Relaxed point defects in Rb2B2Si3O10 (Cc)

Each is one defect in a periodic cell, named by the atoms that it adds and removes. Nearby atoms may have rearranged, and its site needn't be the most stable one. Unless it was free, the lattice is the bulk crystal's, which may come from another functional.

F in place of one O atom (B12FO59Rb12Si18, charge +1), loosely relaxed in r2SCAN:
102
Lattice="0.0221 -8.5157 8.589 -0.0221 -8.5157 -8.589 9.1465 -8.5157 0.0264" pbc="T T T"
B 4.008 -12.384 -8.037
O 0.874 -9.68 -7.595
F 2.557 -11.237 -7.038
B 2.199 -9.8 -7.021
O 1.14 -7.121 -5.944
Si 3.857 -14.089 -5.827
O 2.206 -9.483 -5.596
O 6.754 -15.907 -5.164
O 2.351 -13.933 -5.234
O 8.432 -13.905 -5.153
Rb 8.325 -18.448 -5.099
Si 5.253 -16.555 -5.037
O 4.977 -13.309 -4.997
Si 2.168 -7.975 -5.004
Si 7.586 -14.904 -4.172
O 4.77 -16.524 -3.495
B 5.239 -13.454 -3.515
O 1.722 -7.966 -3.46
Rb 8.352 -11.585 -3.361
O 2.471 -15.815 -3.334
O 8.57 -15.773 -3.257
O 0.521 -14.017 -3.334
O 6.582 -14.022 -3.29
Rb 2.252 -11.607 -3.348
O 8.36 -20.558 -3.04
O 5.278 -12.048 -3.042
B 3.837 -15.592 -2.782
O 4.206 -14.203 -2.845
O 1.187 -5.664 -2.756
B 0.789 -7.048 -2.725
O 8.776 -18.413 -1.663
O 5.731 -9.897 -1.691
Si 8.43 -20.012 -1.536
Si 5.366 -11.494 -1.537
O 3.775 -16.014 -1.319
O 0.726 -7.499 -1.289
O 6.925 -20.143 -0.896
Rb 0.715 -15.578 -0.908
O 3.874 -11.624 -0.882
O 2.155 -9.658 -0.88
O 8.272 -9.678 -0.911
Rb 3.774 -7.223 -0.904
O 5.205 -18.167 -0.828
Rb 6.802 -15.597 -0.848
Si 6.769 -9.024 -0.765
O 0.875 -3.116 -0.814
Si 3.707 -17.51 -0.733
O 0.405 -12.223 -0.677
O 6.513 -12.209 -0.67
Si 0.649 -9.019 -0.749
Si 6.104 -19.155 0.096
Si 3.017 -10.641 0.108
Si 9.097 -10.629 0.124
O 3.215 -17.548 0.814
B 0.681 -12.094 0.787
B 6.771 -12.095 0.796
O 0.165 -9.052 0.791
O 6.308 -9.063 0.783
Rb 6.957 -22.568 0.902
O 5.113 -20.147 0.943
Rb 3.786 -13.947 0.925
Rb 0.68 -5.515 0.885
O 2.031 -11.526 1.007
O 8.126 -11.518 1.026
O 4.004 -9.747 0.999
O 7.023 -18.304 1.067
O 3.785 -5.054 1.214
O 0.738 -13.508 1.252
O 6.834 -13.511 1.252
O 8.805 -19.884 1.522
O 5.749 -11.367 1.495
B 5.381 -9.976 1.532
B 8.427 -18.5 1.579
O 7.271 -15.661 2.62
O 4.257 -7.15 2.617
Si 6.905 -14.064 2.758
Si 0.802 -14.039 2.763
O 8.379 -18.06 3.015
O 5.346 -9.543 2.98
O 3.703 -15.888 3.432
O 5.413 -13.918 3.408
Rb 2.259 -9.932 3.438
O 0.662 -7.379 3.365
Rb 5.334 -18.41 3.507
Si 8.305 -16.536 3.547
O 1.94 -13.333 3.645
O 8.038 -13.337 3.631
Si 4.567 -14.894 4.409
Si 1.514 -6.402 4.357
O 7.849 -16.497 5.096
B 2.216 -13.458 5.1
B 8.324 -13.458 5.085
Rb 5.346 -11.573 5.147
O 5.553 -15.788 5.298
O 3.579 -14.01 5.311
O 2.264 -12.035 5.556
B 6.93 -15.577 5.84
O 7.323 -14.193 5.816
O 2.728 -9.915 6.95
Si 2.343 -11.494 7.051
O 6.871 -16.022 7.283
O 3.496 -12.28 7.884

F in place of one O atom (B12FO59Rb12Si18, charge -1), relaxed in r2SCAN:
102
Lattice="0.0221 -8.5157 8.589 -0.0221 -8.5157 -8.589 9.1465 -8.5157 0.0264" pbc="T T T"
B 3.563 -11.699 -7.693
O 1.123 -9.92 -7.672
O 3.517 -13.118 -7.164
B 2.539 -10.123 -7.187
O 1.235 -7.193 -6.071
Si 3.833 -13.933 -5.837
F 0.985 -11.919 -5.718
O 2.493 -9.61 -5.738
Rb 8.402 -18.574 -5.166
Si 5.211 -16.45 -5.196
O 6.756 -15.903 -5.249
O 8.506 -13.995 -5.189
Si 2.253 -8.126 -5.159
O 2.437 -14.047 -5.055
O 5.041 -13.307 -4.983
Si 7.612 -14.967 -4.22
O 4.673 -16.41 -3.681
O 1.714 -8.085 -3.623
B 5.289 -13.453 -3.53
Rb 2.218 -11.573 -3.458
Rb 8.378 -11.638 -3.435
O 8.571 -15.887 -3.329
O 6.636 -14.069 -3.318
O 0.455 -14.032 -3.246
O 2.42 -15.767 -3.145
O 5.388 -12.045 -3.062
O 8.28 -20.573 -2.983
B 0.812 -7.147 -2.851
O 1.169 -5.748 -2.901
B 3.852 -15.53 -2.793
O 4.249 -14.148 -2.826
O 5.821 -9.938 -1.665
O 8.744 -18.426 -1.625
Si 5.406 -11.52 -1.551
Si 8.396 -20.025 -1.489
O 3.958 -16.005 -1.382
O 0.787 -7.551 -1.396
O 5.298 -18.184 -0.985
O 2.17 -9.701 -0.956
O 0.79 -3.099 -1.023
Si 3.792 -17.523 -0.866
O 3.898 -11.639 -0.938
O 6.922 -20.18 -0.792
Rb 0.777 -15.652 -0.781
Rb 6.919 -15.572 -0.825
O 8.344 -9.584 -0.823
Si 0.681 -9.038 -0.787
Rb 3.743 -7.024 -0.752
O 6.482 -12.302 -0.663
O 0.41 -12.221 -0.667
Si 6.808 -9.024 -0.731
Si 3.034 -10.658 0.043
Si 6.081 -19.108 0.121
Si 0.024 -2.151 0.075
O 3.32 -17.512 0.666
B 0.704 -12.098 0.78
B 6.765 -12.097 0.787
O 0.269 -9.042 0.779
O 6.313 -9.047 0.8
Rb 6.82 -22.441 0.946
Rb 3.833 -14.003 0.869
O 8.098 -11.503 0.939
O 4.008 -9.728 0.907
O 7.112 -18.226 0.979
O 2.071 -11.543 0.97
O 5.043 -19.856 1.076
Rb 0.727 -5.304 1.136
O 0.762 -13.514 1.239
O 6.826 -13.499 1.298
O 8.855 -19.858 1.534
B 8.47 -18.464 1.544
O 5.738 -11.348 1.48
B 5.364 -9.954 1.5
O 4.339 -6.971 2.38
O 7.266 -15.667 2.636
Si 0.875 -14.12 2.721
Si 6.881 -14.074 2.792
O 5.247 -9.478 2.915
O 8.404 -18.03 2.993
O 3.751 -15.92 3.39
O 5.381 -13.941 3.422
Rb 2.274 -9.94 3.417
Rb 5.393 -18.415 3.512
O 0.667 -7.384 3.46
Si 8.304 -16.525 3.577
O 2.011 -13.378 3.584
O 7.968 -13.375 3.706
Si 4.555 -14.944 4.413
Si 1.493 -6.396 4.479
O 7.818 -16.511 5.117
B 2.234 -13.507 5.057
B 8.273 -13.467 5.141
Rb 5.35 -11.582 5.183
O 5.53 -15.826 5.325
O 3.571 -14.076 5.33
O 2.3 -12.089 5.528
B 6.898 -15.589 5.877
O 7.261 -14.205 5.867
O 2.755 -9.851 6.769
Si 2.34 -11.435 6.999
O 6.849 -16.026 7.311
O 3.433 -12.025 8.001

F in place of one O atom (B12FO59Rb12Si18, atomic moments summing to 0.5 μB), loosely relaxed in r2SCAN:
102
Lattice="0.0221 -8.5157 8.589 -0.0221 -8.5157 -8.589 9.1465 -8.5157 0.0264" pbc="T T T"
B 3.854 -12.163 -7.917
O 0.945 -9.632 -7.679
B 2.233 -9.661 -7.092
F 1.19 -11.786 -6.122
O 1.172 -7.105 -5.957
Si 3.884 -14.081 -5.864
O 2.297 -9.439 -5.687
Rb 8.397 -18.594 -5.15
O 6.796 -15.949 -5.184
O 2.422 -14.058 -5.192
O 8.443 -13.918 -5.161
Si 5.277 -16.561 -5.103
O 5.024 -13.332 -5.022
Si 2.205 -7.959 -5.025
Si 7.604 -14.936 -4.187
O 4.752 -16.519 -3.575
B 5.254 -13.476 -3.55
Rb 2.233 -11.607 -3.564
O 1.746 -7.972 -3.485
O 2.456 -15.853 -3.274
O 8.594 -15.791 -3.27
O 6.591 -14.065 -3.302
O 0.53 -14.031 -3.327
Rb 8.368 -11.612 -3.329
O 5.308 -12.068 -3.079
O 8.361 -20.573 -3.017
O 4.206 -14.207 -2.892
B 3.849 -15.593 -2.811
O 1.191 -5.665 -2.78
B 0.806 -7.054 -2.74
O 5.78 -9.935 -1.711
O 8.775 -18.409 -1.644
Si 5.367 -11.521 -1.573
Si 8.436 -20.01 -1.522
O 3.859 -15.997 -1.353
O 0.744 -7.494 -1.305
O 6.936 -20.146 -0.87
O 5.245 -18.154 -0.858
Rb 0.715 -15.566 -0.895
O 3.869 -11.623 -0.936
O 8.312 -9.678 -0.913
O 2.164 -9.649 -0.907
Si 3.753 -17.493 -0.784
Rb 6.872 -15.575 -0.83
Si 6.798 -9.056 -0.77
Si 0.665 -9.009 -0.755
Rb 3.77 -7.144 -0.843
O 0.905 -3.124 -0.806
O 6.475 -12.28 -0.691
O 0.411 -12.226 -0.672
Si 6.107 -19.143 0.111
Si 3.025 -10.641 0.061
Si 9.137 -10.642 0.135
O 3.264 -17.457 0.768
B 0.695 -12.088 0.779
B 6.754 -12.104 0.767
O 6.321 -9.096 0.77
O 0.208 -9.045 0.796
Rb 6.9 -22.528 0.903
Rb 3.81 -13.932 0.903
O 5.106 -20.043 1.008
O 7.062 -18.268 1.035
O 2.051 -11.524 0.98
O 8.077 -11.487 0.966
O 4.009 -9.743 0.954
Rb 0.726 -5.408 1.021
O 3.747 -4.945 1.241
O 0.751 -13.499 1.252
O 6.844 -13.511 1.265
O 8.828 -19.87 1.521
O 5.709 -11.392 1.453
B 5.375 -9.994 1.502
B 8.445 -18.486 1.569
O 4.349 -7.129 2.503
O 7.265 -15.663 2.631
Si 6.906 -14.063 2.769
Si 0.815 -14.029 2.761
O 5.336 -9.563 2.945
O 8.378 -18.061 3.012
O 3.731 -15.856 3.426
O 5.416 -13.901 3.419
Rb 2.273 -9.949 3.418
O 0.66 -7.409 3.401
Rb 5.339 -18.417 3.493
Si 8.298 -16.543 3.558
O 1.941 -13.3 3.64
O 8.017 -13.356 3.668
Si 4.572 -14.871 4.424
Si 1.527 -6.436 4.389
O 7.825 -16.512 5.101
B 8.334 -13.471 5.106
B 2.217 -13.434 5.1
Rb 5.365 -11.545 5.18
O 5.547 -15.763 5.325
O 3.58 -13.983 5.313
O 2.258 -12.019 5.564
B 6.931 -15.583 5.863
O 7.346 -14.208 5.861
O 2.749 -9.89 6.926
Si 2.377 -11.479 7.065
O 6.876 -16.046 7.294
O 3.563 -12.224 7.868
